Relaxed structures: amorphous SiO2/HfO2 with an oxide layer of 50% Nb and 50% Sr

Each slab has the added oxide between SiO2 below and HfO2 above. Learned potentials melted, quenched and relaxed it. DFT then relaxed only its middle, for up to 12 steps.

A slab (Hf24Nb4O110Si24Sr4), relaxed in r2SCAN:
166
Lattice="10.5 0 0 0 10.5 0 0 0 29" pbc="T T F"
O 0.84 8.941 5.023
O 9.098 7.178 5.266
O 5.346 7.885 5.342
O 3.725 9.862 5.287
O 8.989 4.465 5.528
O 6.382 10.398 5.477
O 1.665 0.791 5.59
O 8.192 1.866 5.683
O 4.191 5.452 5.719
O 6.791 5.821 5.743
Si 2.143 9.735 5.728
O 2.261 3.598 5.755
Si 9.937 8.491 5.802
Si 5.168 9.394 5.91
O 8.937 9.77 5.892
Si 8.383 5.905 6.012
Si 5.375 6.476 6.141
Si 7.77 0.373 6.191
Si 1.586 2.216 6.352
Si 9.028 3.075 6.38
Si 2.922 4.879 6.546
O 0.037 2.566 6.558
O 1.899 6.135 6.785
O 2.336 8.826 7.089
O 10.449 7.977 7.257
O 5.347 9.317 7.539
O 8.534 5.994 7.638
Si 1.474 7.513 7.565
O 2.355 1.893 7.739
O 5.153 6.781 7.738
O 7.542 0.557 7.787
O 8.458 3.424 7.878
O 3.437 4.273 7.977
Si 8.52 4.809 8.748
Si 5.214 8.133 8.653
Si 2.932 2.97 8.792
O 1.678 7.287 9.147
O 9.516 0.126 9.437
Si 7.921 0.451 9.361
O 10.024 4.99 9.383
O 3.894 8.502 9.5
O 1.594 3.384 9.644
O 6.385 7.819 9.743
O 4.109 2.562 9.809
O 7.496 1.913 9.911
O 7.556 4.551 10.023
O 1.582 9.823 9.992
Si 2.4 8.382 10.124
Si 0.344 4.026 10.389
O 7.138 10.043 10.444
Si 0.045 10.046 10.564
Si 8.03 3.149 10.717
O 9.639 3.018 10.931
O 10.103 8.519 10.984
Si 6.62 8.659 11.171
Si 4.013 2.421 11.43
O 0.853 4.724 11.743
O 2.449 8.024 11.677
O 0.083 0.432 11.88
O 5.259 1.407 11.93
O 2.626 2.03 11.979
O 5.338 8.531 12.089
O 7.454 3.083 12.235
O 7.865 8.209 12.182
O 4.818 3.719 12.271
Si 9.465 8.043 12.382
Si 5.976 2.624 12.731
O 9.693 6.483 12.739
Sr 2.335 10.373 12.742
Sr 3.971 6.741 12.842
Si 0.194 5.261 13.127
Sr 9.537 1.877 13.416
O 10.153 8.819 13.681
O 1.518 5.763 13.944
O 9.818 4.278 14.052
O 6.316 2.277 14.251
O 1.27 1.741 14.358
O 8.492 10.467 15.203
O 3.98 2.24 15.447
O 5.561 8.691 15.371
O 2.953 10.254 15.351
O 3.386 6.887 15.635
Hf 10.108 9.117 15.618
Si 5.582 2.202 15.713
Nb 2.199 1.64 15.838
Sr 8.341 5.387 15.757
Hf 1.773 5.739 15.892
O 8.391 7.989 15.924
Nb 7.13 9.451 16.003
O 0.804 7.569 16.172
O 6.047 0.758 16.34
O 1.673 3.658 16.337
Hf 3.713 8.756 16.337
O 6.132 3.556 16.409
O 0.656 0.277 16.456
O 10.396 5.473 17.279
O 7.368 9.54 17.905
O 2.136 1.717 17.985
O 7.438 5.196 17.972
O 4.795 5.354 18.046
O 2.231 8.887 17.979
O 10.076 9.166 18.049
O 4.704 9.405 17.959
O 2.147 5.746 18.102
O 10.179 2.093 18.194
O 4.771 2.229 18.175
Hf 0.773 3.873 18.245
O 7.301 2.113 18.328
Hf 0.767 7.357 18.336
Nb 5.903 3.95 18.395
Nb 0.585 0.365 18.471
Hf 5.906 0.524 18.534
O 9.654 7.217 19.508
O 9.676 4.084 19.592
Hf 8.444 9.033 19.612
Hf 3.36 2.145 19.661
Hf 8.66 2.244 19.669
Hf 3.504 5.681 19.652
Hf 8.332 5.679 19.66
Hf 3.439 9.04 19.664
O 9.641 0.347 19.81
O 1.915 3.758 19.944
O 4.429 7.377 19.88
O 1.798 0.266 20.015
O 4.407 0.405 19.971
O 4.506 3.854 19.988
O 7.132 0.214 20.141
O 7.11 3.915 20.12
O 1.854 7.41 20.09
O 7.245 7.419 20.106
O 3.023 2.1 21.759
O 8.272 2.111 21.751
O 3.025 5.606 21.758
O 8.275 5.597 21.751
O 3.021 9.102 21.759
O 8.269 9.099 21.75
O 0.497 2.104 21.945
O 5.745 2.104 21.946
O 5.748 5.603 21.944
O 0.495 9.104 21.945
O 5.744 9.104 21.946
O 0.5 5.605 21.95
Hf 1.615 0.354 22.241
Hf 6.861 0.354 22.234
Hf 1.617 3.854 22.241
Hf 6.868 3.853 22.236
Hf 1.616 7.355 22.243
Hf 6.864 7.354 22.233
Hf 4.283 2.102 23.341
Hf 9.53 2.103 23.335
Hf 4.285 5.602 23.339
Hf 9.529 5.601 23.337
Hf 4.279 9.102 23.342
Hf 9.528 9.102 23.334
O 2.988 0.352 23.713
O 8.238 0.355 23.699
O 2.994 3.855 23.711
O 8.241 3.855 23.712
O 2.991 7.355 23.715
O 8.239 7.351 23.703
O 0.178 0.353 23.763
O 5.431 0.353 23.766
O 0.182 3.851 23.765
O 5.435 3.853 23.764
O 0.18 7.355 23.766
O 5.434 7.352 23.762

A slab (Hf24Nb4O110Si24Sr4), relaxed in r2SCAN:
166
Lattice="10.5 0 0 0 10.5 0 0 0 30" pbc="T T F"
O 9.739 0.756 5.422
O 1.187 9.284 5.552
O 8.738 3.546 5.849
O 8.251 6.157 5.834
O 9.006 8.667 5.75
Si 10.173 9.781 6.008
O 2.245 6.961 6.209
O 3.973 8.956 6.151
O 6.047 0.08 6.267
Si 9.345 2.083 6.333
O 5.645 2.652 6.359
O 3.972 4.904 6.358
O 6.487 8.022 6.42
Si 2.411 8.58 6.424
Si 8.047 7.609 6.547
Si 8.325 4.835 6.771
Si 5.438 9.182 6.827
O 3.032 2.526 6.877
O 0.265 2.458 6.999
Si 4.377 3.445 6.99
Si 6.451 1.424 7.071
Si 2.793 5.747 7.137
O 8.058 1.578 7.193
Si 1.647 2.975 7.631
O 1.712 4.614 7.609
O 6.914 4.845 7.618
O 10.213 9.863 7.63
O 9.506 5.06 7.883
O 2.159 9.079 7.96
O 8.411 7.379 8.156
O 3.34 6.514 8.45
O 5.422 9.258 8.47
O 5.941 1.275 8.604
O 4.755 3.789 8.551
O 0.404 7.352 8.553
Si 0.667 8.96 8.573
Si 9.608 6.411 8.782
Si 6.05 4.673 8.999
O 1.731 2.239 9.06
O 8.254 10.456 9.595
O 5.446 5.956 9.763
Si 6.857 0.722 9.935
Si 3.947 6.519 9.941
Si 4.738 9.43 9.911
O 0.298 9.587 10.023
O 7.067 4.08 10.06
O 3.506 10.425 10.173
O 10.027 1.679 10.347
O 9.376 6.135 10.329
Si 9.601 0.105 10.518
Si 1.015 2.282 10.483
O 4.239 8.012 10.551
O 5.967 10.095 10.748
O 7.286 1.823 11.036
O 1.193 3.791 10.979
O 2.936 5.816 10.982
O 1.76 1.28 11.453
Si 7.457 3.402 11.471
Si 3.189 0.598 11.633
O 8.918 4.042 11.851
Si 1.871 4.948 11.874
Si 9.49 5.58 11.851
O 4.395 1.582 12.06
O 9.312 10.276 12.074
O 0.547 5.777 12.309
O 6.46 3.56 12.708
O 8.646 6.489 12.847
O 2.95 10.015 12.813
O 2.693 4.458 13.156
Sr 4.676 8.337 13.363
Hf 5.576 1.977 13.559
O 7.571 8.715 13.663
O 7.683 1.387 13.789
O 6.132 6.517 13.817
O 2.055 2.01 13.891
Nb 8.614 10.343 13.892
Si 7.626 7.063 13.973
Si 2.765 3.363 14.377
Hf 1.866 0.133 14.482
O 5.491 0.093 14.491
O 10.349 0.111 14.713
O 4.364 3.089 14.684
O 2.369 8.691 15.066
O 8.098 6.821 15.495
O 1.922 3.913 15.643
O 8.004 10.152 15.839
O 4.98 8.207 15.876
O 2.707 0.759 16.122
O 3.453 5.991 16.139
Nb 6.094 9.716 16.13
Sr 5.895 5.763 16.175
Nb 2.843 7.67 16.554
Sr 9.592 1.143 17.127
O 1.204 6.775 17.053
O 5.301 0.44 17.248
Hf 1.923 4.875 17.349
Sr 8.946 7.447 17.613
O 6.845 8.932 17.895
Hf 2.71 1.206 18.001
O 1.065 0.015 18.135
O 1.417 2.917 18.091
O 3.485 8.181 18.244
O 3.624 5.04 18.442
O 7.309 5.663 18.383
O 7.692 1.121 18.748
O 4.053 2.531 18.889
Hf 6.12 10.388 19.067
O 0.647 5.135 19.206
O 0.117 8.329 19.41
O 3.978 10.492 19.412
O 10.031 1.604 19.543
Hf 0.661 3.183 20.037
Hf 0.572 10.285 20.049
Nb 3.931 5.205 20.212
Hf 7.158 5.749 20.242
O 5.25 6.671 20.172
Hf 3.895 8.402 20.202
O 1.97 1.422 20.324
O 2.648 6.618 20.548
Hf 0.435 6.783 20.471
Hf 8.222 1.593 20.619
Hf 4.083 1.711 20.595
O 8.992 6.46 20.572
O 6.078 1.324 20.661
O 5.685 9.194 20.749
O 9.145 3.591 20.8
O 5.652 4.272 20.803
O 2.486 3.971 20.869
O 2.177 9.259 20.896
O 9.172 10.249 20.912
O 4.012 7.937 22.449
O 0.477 2.685 22.454
O 4.002 2.686 22.456
O 7.49 2.683 22.46
O 0.492 7.936 22.452
O 7.502 7.934 22.454
O 0.493 10.463 22.645
O 3.998 10.465 22.643
O 0.495 5.211 22.652
O 4 5.212 22.653
O 7.496 5.214 22.658
O 7.496 10.465 22.652
Hf 2.245 4.105 22.937
Hf 5.748 4.099 22.945
Hf 9.242 4.099 22.943
Hf 9.244 9.349 22.936
Hf 2.247 9.354 22.929
Hf 5.748 9.35 22.933
Hf 0.489 1.437 24.037
Hf 3.994 1.435 24.038
Hf 7.492 1.436 24.045
Hf 0.498 6.688 24.038
Hf 4.003 6.69 24.037
Hf 7.501 6.69 24.044
O 2.237 2.735 24.404
O 5.742 2.733 24.422
O 9.236 2.733 24.421
O 2.253 7.988 24.401
O 5.753 7.987 24.413
O 9.249 7.986 24.415
O 2.243 0.295 24.455
O 5.74 0.29 24.46
O 9.245 0.29 24.463
O 2.249 5.548 24.461
O 5.747 5.544 24.469
O 9.251 5.543 24.467

A slab (Hf24Nb4O110Si24Sr4), relaxed in r2SCAN:
166
Lattice="10.5 0 0 0 10.5 0 0 0 29" pbc="T T F"
O 8.508 2.124 5.085
O 2.84 7.321 5.135
O 8 7.351 5.096
O 0.157 7.94 5.053
O 0.565 1.267 5.24
O 2.162 9.77 5.249
O 5.884 2.443 5.325
O 5.411 6.386 5.3
O 3.276 1.653 5.456
O 7.429 4.682 5.453
O 9.048 9.944 5.451
Si 1.643 8.293 5.632
Si 9.534 1 5.718
Si 9.2 8.319 5.702
Si 7.337 3.072 5.759
Si 6.974 6.236 5.772
Si 1.981 0.748 5.865
Si 3.934 6.487 5.995
O 3.195 5.057 6.22
Si 4.66 1.943 6.274
O 4.979 0.571 7.09
O 1.437 8.235 7.229
O 9.583 1.3 7.322
O 9.196 7.953 7.305
O 7.467 2.858 7.367
O 4.41 3.12 7.364
O 7.012 6.582 7.373
O 4.149 7.168 7.436
O 1.915 0.639 7.51
Si 3.121 4.091 7.508
O 1.792 3.168 7.64
O 7.395 0.229 7.937
Si 8.22 1.629 8.125
Si 5.835 0.018 8.343
Si 8.152 7.243 8.333
Si 1.863 1.843 8.602
O 5.36 9.048 8.73
O 3.269 4.889 8.924
Si 4.432 7.751 8.882
Si 1.491 8.193 8.871
O 8.635 6.009 9.257
O 7.683 8.409 9.348
O 3.019 8.313 9.424
O 5.713 1.094 9.498
O 3.198 1.853 9.545
O 8.406 2.114 9.634
O 0.601 9.375 9.551
O 0.691 1.966 9.696
O 0.989 6.82 9.674
O 5.073 6.511 9.764
O 5.235 3.57 9.976
Si 4.47 5.007 10.02
Si 4.66 2.045 10.212
Si 8.371 5.817 10.856
Si 7.632 8.678 10.97
Si 8.257 2.741 11.111
O 7.809 4.317 11.126
Si 0.126 9.518 11.127
Si 0.613 1.932 11.324
Si 0.673 6.721 11.279
O 9.033 9.443 11.257
O 9.832 5.892 11.526
O 7.537 7.093 11.452
O 6.493 9.734 11.465
O 4.024 4.964 11.581
O 0.727 0.381 11.73
O 4.749 1.458 11.721
O 9.737 2.64 11.784
O 0.724 8.215 11.9
O 7.29 1.821 12.007
O 1.789 2.813 12.044
Si 6.117 0.656 12.304
O 1.636 5.915 12.334
Nb 2.647 4.38 12.68
O 6.019 0.463 13.848
O 6.056 5.783 13.918
O 8.267 8.007 14.002
O 9.612 0.015 14.182
O 3.003 4.479 14.391
O 9.507 5.669 14.79
Nb 7.542 6.317 14.753
Sr 8.064 1.86 14.875
Sr 1.175 6.739 14.995
O 2.247 8.994 15.206
Nb 8.971 9.259 15.263
O 7.521 4.524 15.738
Sr 5.167 4.343 16.049
Sr 5.293 10.211 16.116
O 7.679 10.185 16.115
O 7.012 7.24 16.282
O 10.341 8.282 16.284
O 9.961 2.802 16.385
O 6.277 2.092 16.513
Hf 9.359 4.642 16.575
Nb 1.551 9.764 16.685
O 0.092 0.394 16.884
O 0.546 5.737 17.138
O 2.952 0.473 17.189
O 5.409 5.747 18.016
O 8.574 5.927 18.111
O 5.281 8.6 18.135
O 1.522 8.511 18.189
Hf 10.109 1.921 18.299
O 4.792 3.275 18.33
O 8.501 3.402 18.281
Hf 10.273 7.171 18.347
Hf 6.698 2.168 18.414
O 1.547 2.81 18.439
Hf 6.748 7.201 18.358
O 8.615 8.427 18.389
Hf 3.378 1.859 18.756
O 5.32 0.778 18.912
O 8.231 0.882 18.855
O 0.098 0.304 19.579
O 3.106 5.499 19.666
Hf 4.974 4.771 19.755
O 10.437 5.679 19.823
Hf 4.891 9.519 19.836
Hf 1.534 4.354 19.89
Hf 8.51 4.664 19.897
Hf 8.725 9.715 19.857
O 3.093 0.324 19.971
Hf 1.607 9.491 19.989
O 6.832 5.906 20.07
O 6.749 3.288 20.242
O 10.17 3.126 20.285
O 10.327 8.342 20.325
O 6.804 8.743 20.28
O 3.25 3.062 20.41
O 3.305 8.348 20.396
O 1.53 4.33 21.999
O 5.027 4.337 21.997
O 8.529 4.331 21.994
O 1.531 9.579 21.998
O 5.028 9.586 21.995
O 8.525 9.582 21.996
O 1.528 1.801 22.191
O 5.027 1.809 22.189
O 8.529 1.804 22.191
O 1.528 7.051 22.192
O 5.028 7.059 22.196
O 8.528 7.054 22.186
Hf 3.277 2.922 22.48
Hf 6.779 2.923 22.478
Hf 10.279 2.918 22.481
Hf 3.277 8.171 22.483
Hf 6.779 8.173 22.479
Hf 10.279 8.168 22.478
Hf 1.528 0.332 23.583
Hf 5.027 0.336 23.579
Hf 8.527 0.333 23.581
Hf 1.527 5.582 23.584
Hf 5.027 5.585 23.584
Hf 8.527 5.584 23.578
O 10.276 9.538 23.949
O 3.277 1.481 24.007
O 6.777 1.483 24.004
O 10.278 1.48 24.01
O 3.279 4.29 23.955
O 6.778 4.29 23.952
O 10.278 4.288 23.952
O 3.276 6.731 24.011
O 6.781 6.733 24.006
O 10.275 6.731 24.007
O 3.279 9.54 23.956
O 6.778 9.54 23.954

A slab (Hf24Nb4O110Si24Sr4), relaxed in r2SCAN:
166
Lattice="10.5 0 0 0 10.5 0 0 0 30" pbc="T T F"
O 2.934 7.616 5.42
O 2.021 5.082 5.574
O 2.283 10.496 5.788
O 10.009 3.853 5.939
O 4.697 5.555 5.978
Si 3.159 6.142 6.104
O 1.854 2.555 6.194
O 7.084 4.106 6.194
Si 2.674 8.983 6.302
Si 1.091 3.98 6.372
O 6.705 0.15 6.553
O 9.384 10.019 6.749
Si 2.622 1.268 6.772
O 4.266 1.364 6.76
Si 8.585 3.684 6.785
Si 6.032 5.204 6.868
O 4.204 9.258 6.879
O 8.49 2.088 7.129
O 6.965 6.523 7.122
O 1.292 8.655 7.134
Si 5.177 0.056 7.159
Si 8.154 0.487 7.28
O 9.471 7.399 7.352
Si 10.236 8.835 7.545
O 2.877 6.383 7.691
O 1.141 4.42 7.938
O 8.774 4.814 7.966
Si 8.352 6.4 7.984
O 2.164 1.002 8.332
O 5.543 4.683 8.342
O 5.476 10.496 8.722
Si 2.068 5.465 8.755
O 8.065 0.122 8.858
O 10.206 9.215 9.125
O 10.332 1.289 9.542
O 8.068 6.879 9.498
O 3.211 4.612 9.561
Si 4.78 4.944 9.722
Si 1.443 1.164 9.758
Si 9.383 10.461 9.826
O 1.05 6.025 9.883
Si 5.002 10.371 10.226
O 4.839 6.453 10.286
O 4.316 8.921 10.272
O 1.822 2.497 10.635
O 4.026 1.09 10.696
O 1.694 10.315 10.653
O 5.601 4.024 10.757
Si 8.38 6.65 11.054
Si 4.09 7.605 11.135
Si 1.017 6.745 11.349
O 2.469 7.469 11.288
O 8.079 5.052 11.354
O 9.916 7.169 11.378
O 9.107 10.405 11.389
O 5.869 0.088 11.621
Si 6.697 4.365 11.901
O 7.468 7.527 12.045
Si 2.101 2.462 12.226
Si 4.54 0.896 12.338
Si 1.826 10.189 12.267
O 4.677 7.641 12.639
Sr 9.186 2.04 12.666
O 3.68 2.429 12.715
O 6.878 2.994 12.717
O 1.288 1.155 12.806
O 3.405 10.227 12.797
O 1.236 3.592 12.927
O 1.066 6.082 12.851
O 5.968 5.293 13.025
O 1.115 8.989 12.982
Sr 9.252 8.853 13.286
Nb 6.31 7.217 13.743
Si 0.618 4.823 13.788
O 5.328 1.113 13.877
O 9.565 4.462 14.02
Hf 5.228 3.437 14.201
O 6.625 9.225 14.159
Sr 3.027 8.218 14.443
O 3.906 4.993 14.469
O 9.196 0.406 14.563
O 7.849 6.525 14.564
Si 5.801 10.402 14.91
O 1.331 4.928 15.256
O 5.314 7.27 15.321
O 6.634 3.879 15.376
Hf 8.349 4.821 15.682
O 0.872 8.211 15.667
O 3.926 2.911 15.884
O 4.565 9.953 15.863
O 6.731 0.709 16.038
Nb 3.041 4.514 16.053
Nb 8.654 0.849 16.244
O 8.922 2.647 16.203
O 9.683 6.077 16.614
O 9.266 9.47 17.036
O 3.858 5.945 17.068
Nb 10.322 7.743 17.064
O 7.104 5.772 17.185
Hf 5.58 7.141 17.369
Hf 4.952 0.272 17.844
O 6.326 9.033 17.916
O 2.304 4.191 17.987
O 3.095 0.94 18.064
O 8.331 0.906 18.35
O 5.5 2.135 18.397
O 1.097 7.314 18.447
O 9.006 4.023 18.666
O 4.034 7.703 18.742
O 8.908 7.479 18.829
Hf 3.412 2.734 18.958
Hf 7.92 5.723 19.093
Hf 3.011 5.975 19.124
Hf 8.186 9.454 19.07
Hf 7.517 2.558 19.3
O 6.226 6.72 19.326
Sr 1.276 0.162 19.597
O 4.282 4.482 19.583
O 4.729 10.165 19.794
O 9.935 9.35 19.999
O 1.554 2.578 20.186
Hf 10.421 3.893 20.286
Hf 0.183 7.523 20.344
O 6.891 4.359 20.425
O 1.469 5.634 20.417
Hf 5.247 8.197 20.363
O 6.846 1.399 20.634
O 9.116 2.515 20.734
O 9.295 5.729 20.739
O 2.025 8.648 20.662
O 7.055 9.247 20.672
O 3.96 2.224 20.831
O 3.998 6.293 21.348
Hf 5.115 0.697 21.591
Hf 5.03 4.191 21.57
O 6.491 7.285 21.907
O 0.99 0.236 22.132
O 4.517 8.928 22.133
O 9.001 0.211 22.255
O 0.625 4.092 22.257
O 0.844 7.352 22.272
Hf 2.201 2.1 22.394
Hf 7.807 1.957 22.546
O 5.836 2.673 22.526
O 3.249 3.918 22.546
Hf 7.84 5.78 22.511
O 8.886 7.57 22.509
Hf 2.144 5.713 22.571
Hf 2.432 9.137 22.58
O 3.428 0.561 22.818
O 8.495 3.876 22.751
O 6.5 0.373 22.915
Hf 7.503 9.079 22.917
O 5.931 5.293 23.291
Hf 5.057 7.157 23.37
O 3.062 7.303 23.632
Hf 10.308 0.31 23.845
Hf 10.132 3.925 23.951
Hf 10.247 7.463 23.97
O 1.02 2.142 24.057
O 9.016 1.96 24.238
O 1.101 9.188 24.21
O 1.013 5.567 24.28
O 9.037 5.75 24.291
O 6.333 8.283 24.322
O 9.074 9.22 24.395

A slab (Hf24Nb4O110Si24Sr4), relaxed in r2SCAN:
166
Lattice="10.5 0 0 0 10.5 0 0 0 30" pbc="T T F"
O 0.076 7.246 5.417
O 2.615 6.814 5.593
O 7.717 6.801 5.946
O 3.907 4.44 5.997
O 5.443 2.107 6.083
O 6.523 4.466 6.134
O 1.752 9.341 6.058
O 3.986 0.092 6.243
O 5.176 6.732 6.235
Si 1.427 7.761 6.168
Si 9.23 7.217 6.346
Si 3.738 6.014 6.425
O 6.92 10.473 6.429
O 9.103 8.836 6.532
Si 5.208 3.607 6.56
Si 6.545 5.991 6.702
Si 5.449 0.635 6.763
Si 2.524 10.424 6.99
O 1.488 1.186 7.216
Si 8.323 10.082 7.199
O 9.348 0.839 7.401
O 10.342 3.313 7.43
O 9.539 5.99 7.39
O 1.266 7.563 7.785
Si 0.108 1.765 7.911
O 3.376 6.123 8.01
O 5.057 3.62 8.177
Si 10.142 4.735 8.21
O 5.37 0.556 8.382
O 6.45 5.825 8.352
O 2.964 9.984 8.509
O 7.96 9.428 8.626
O 1.083 5.178 8.821
Si 2.001 6.512 8.781
Si 5.653 4.68 9.24
Si 4.172 0.146 9.388
O 0.112 1.755 9.537
O 9.184 4.601 9.529
O 3.611 1.595 9.954
O 6.621 3.819 10.223
O 4.394 5.022 10.21
O 2.456 7.195 10.163
Si 7.945 9.381 10.195
O 6.714 8.385 10.426
O 4.373 9.736 10.713
O 9.26 8.689 10.849
O 7.622 0.275 10.919
Si 0.219 2.087 11.126
Si 9.517 4.765 11.11
O 0.21 3.697 11.406
Si 3.141 1.814 11.477
Si 3.409 7.246 11.464
O 9.964 6.25 11.574
O 5.028 7.036 11.572
O 1.578 1.421 11.684
Si 6.841 3.715 11.826
Si 4.12 4.665 11.776
O 3.247 3.342 11.939
Si 6.28 7.997 11.906
O 9.571 1.464 12.057
O 8.244 4.474 12.067
Si 9.282 7.664 12.124
Si 8.028 0.967 12.341
O 3.061 5.831 12.263
O 7.003 2.236 12.431
O 2.996 8.507 12.37
O 4.019 0.936 12.487
O 5.55 4.433 12.533
Si 4.113 9.788 12.516
O 7.673 7.464 12.605
O 5.631 9.148 12.872
O 10.25 8.152 13.264
O 8.087 0.068 13.642
Sr 1.358 6.437 14.012
O 3.602 9.909 14.204
Sr 10.42 10.219 14.444
O 3.543 5.363 15.022
Sr 6.871 9.072 15.241
O 9.746 6.391 15.432
O 10.327 2.013 15.528
O 6.628 6.436 15.548
O 4.511 7.894 15.691
O 1.668 8.365 15.657
Nb 3.355 9.367 15.95
Nb 4.726 6.008 16.151
Nb 8.247 5.882 16.443
O 9.27 9.107 16.44
O 2.036 0.515 16.451
Sr 4.297 2.253 16.453
O 5.001 10.43 16.53
O 5.474 4.336 16.785
Nb 0.874 1.997 16.934
O 2.214 3.31 16.93
O 8.388 4.156 16.861
Hf 0.288 7.524 16.983
O 1.504 6.082 17.505
O 6.944 8.824 17.748
O 9.369 6.403 17.962
O 3.467 8.847 17.989
O 4.117 6.143 18.107
Hf 8.791 9.714 18.339
O 0.146 0.937 18.439
O 7.08 6 18.396
O 7.267 0.671 18.499
O 0.149 3.626 18.511
O 0.344 8.862 18.457
Hf 5.483 9.94 18.53
O 3.619 0.772 18.652
Hf 2.069 4.598 18.686
Hf 5.524 4.732 18.814
O 3.986 3.477 18.982
Hf 8.798 4.555 19.015
Hf 1.979 9.847 19.006
O 6.975 3.429 19.176
O 5.449 8.427 19.949
O 8.541 8.591 19.892
Hf 3.701 7.239 20.052
Hf 7.231 7.237 20.111
Hf 7.415 1.75 20.198
Hf 3.551 1.942 20.216
Hf 0.176 2.076 20.201
O 1.887 3.138 20.259
O 2.358 5.743 20.323
O 2.392 8.609 20.397
O 9.059 0.61 20.544
O 5.489 0.892 20.481
O 9.015 3.126 20.456
O 1.884 0.675 20.593
O 5.423 5.819 20.558
O 8.668 5.777 20.56
O 0.233 7.027 22.239
O 3.716 7.027 22.24
O 7.226 7.021 22.237
O 0.23 1.78 22.258
O 3.72 1.779 22.257
O 7.226 1.775 22.255
O 7.228 4.493 22.441
O 7.228 9.748 22.434
O 0.231 9.751 22.441
O 3.726 9.752 22.441
O 0.228 4.497 22.45
O 3.728 4.498 22.451
Hf 1.978 0.371 22.738
Hf 5.478 0.365 22.733
Hf 8.979 0.365 22.733
Hf 1.978 5.615 22.729
Hf 5.479 5.609 22.724
Hf 8.978 5.608 22.724
Hf 0.228 3.028 23.845
Hf 3.728 3.028 23.844
Hf 7.228 3.026 23.841
Hf 0.23 8.275 23.825
Hf 3.726 8.276 23.826
Hf 7.228 8.274 23.82
O 1.977 1.732 24.22
O 5.478 1.73 24.21
O 8.978 1.728 24.213
O 1.976 6.982 24.204
O 5.476 6.98 24.191
O 8.979 6.978 24.192
O 1.978 4.177 24.264
O 5.481 4.174 24.263
O 8.974 4.173 24.262
O 1.978 9.425 24.257
O 5.48 9.421 24.252
O 8.977 9.418 24.25
